Relaxed structures from a DFT study of these cases:
- a (100) superlattice of rutile TiO2 and SnO2; 2 and 2 cation planes in turn, stress-free
- rutile SnO2; stress-free

They can include metastable forms, forms that only their symmetry keeps from distorting, and reference structures, such as a clean host or a free molecule. Many lattices were held, and may come from another functional. Learned potentials proposed many of the starting structures, and made any amorphous part.

A crystal, started in the rutile structure (SnTiO4), loosely relaxed in PBEsol with the lattice free:
{"group": "P2_1", "cell": {"a": 3.086, "b": 4.685, "c": 9.387, "beta": 90.03}, "sites": [["O", "2a", 0.2497, 0.8115, 0.7128], ["O", "2a", 0.2501, 0.1891, 0.0282], ["O", "2a", 0.2505, 0.7913, 0.2331], ["O", "2a", 0.2508, 0.1939, 0.5255], ["Sn", "2a", 0.2493, 0.4946, 0.8685], ["Ti", "2a", 0.3006, 0.4985, 0.3818]]}

A crystal, started in the rutile structure (SnTiO4), relaxed in PBEsol with the lattice free:
{"group": "Pc", "cell": {"a": 3.09, "b": 9.387, "c": 5.608, "beta": 123.36}, "sites": [["O", "2a", 0.2893, 0.0253, 0.2901], ["O", "2a", 0.2978, 0.4718, 0.7971], ["O", "2a", 0.6745, 0.213, 0.6741], ["O", "2a", 0.6944, 0.267, 0.1943], ["Sn", "2a", 0.9921, 0.3685, 0.9912], ["Ti", "2a", 0.043, 0.1183, 0.4865]]}

A crystal, started in the rutile structure (SnTiO4), relaxed in r2SCAN+rVV10 with the lattice free:
{"group": "Pc", "cell": {"a": 3.086, "b": 9.35, "c": 5.595, "beta": 123.43}, "sites": [["O", "2a", 0.2932, 0.0256, 0.2914], ["O", "2a", 0.2977, 0.4719, 0.7956], ["O", "2a", 0.677, 0.2136, 0.6748], ["O", "2a", 0.6955, 0.2676, 0.1937], ["Sn", "2a", 0.9929, 0.3689, 0.9906], ["Ti", "2a", 0.0349, 0.1187, 0.487]]}

A crystal, started in the rutile structure (SnTiO4), relaxed in LDA with the lattice free:
{"group": "Pc", "cell": {"a": 3.062, "b": 9.3, "c": 5.56, "beta": 123.38}, "sites": [["O", "2a", 0.2945, 0.0254, 0.292], ["O", "2a", 0.2981, 0.4722, 0.7958], ["O", "2a", 0.677, 0.2128, 0.6738], ["O", "2a", 0.6958, 0.2665, 0.1942], ["Sn", "2a", 0.9927, 0.3683, 0.9903], ["Ti", "2a", 0.0329, 0.118, 0.4873]]}
